Relaxed crystal structures

LaZrGe3 (P63/mmc), relaxed in r2SCAN:
{"group": "P6_3/mmc", "cell": {"a": 6.446, "c": 6.194}, "sites": [["La", "2d", "1/3", "2/3", 0.75], ["Zr", "2a", 0, 0, 0], ["Ge", "6h", 0.203, 0.406, 0.25]]}

LaYGe3 (C2221), relaxed in r2SCAN:
{"group": "C222_1", "cell": {"a": 5.929, "b": 13.955, "c": 5.902}, "sites": [["La", "4a", 0.2445, 0, 0], ["Y", "4b", 0, 0.749, 0.25], ["Ge", "4b", 0, 0.1818, 0.25], ["Ge", "8c", 0.2615, 0.0916, 0.5152]]}

YScGe3 (C2221), relaxed in r2SCAN:
{"group": "C222_1", "cell": {"a": 5.565, "b": 13.286, "c": 5.611}, "sites": [["Y", "4a", 0.2303, 0, 0], ["Sc", "4b", 0, 0.749, 0.25], ["Ge", "4b", 0, 0.1876, 0.25], ["Ge", "8c", 0.2825, 0.0964, 0.5286]]}

LaYGe3 (Cmcm), relaxed in r2SCAN:
{"group": "Cmcm", "cell": {"a": 4.122, "b": 26.018, "c": 4.383}, "sites": [["La", "4c", 0, 0.4264, 0.25], ["Y", "4c", 0, 0.798, 0.25], ["Ge", "4c", 0, 0.0233, 0.25], ["Ge", "4c", 0, 0.1216, 0.25], ["Ge", "4c", 0, 0.6858, 0.25]]}

LaYGe3 (Pmma), relaxed in r2SCAN:
{"group": "Pmma", "cell": {"a": 8.225, "b": 4.254, "c": 6.896}, "sites": [["Y", "2a", 0, 0, 0], ["La", "2e", 0.25, 0, 0.4817], ["Ge", "2f", 0.25, 0.5, 0.1239], ["Ge", "4j", 0.9774, 0.5, 0.3132]]}

LaYGe3 (Cmme), relaxed in r2SCAN:
{"group": "Cmme", "cell": {"a": 8.368, "b": 8.429, "c": 6.883}, "sites": [["Y", "4a", 0.25, 0, 0], ["La", "4d", 0, 0, 0.5], ["Ge", "4g", 0, 0.25, 0.1279], ["Ge", "8n", 0.2643, 0.25, 0.3145]]}
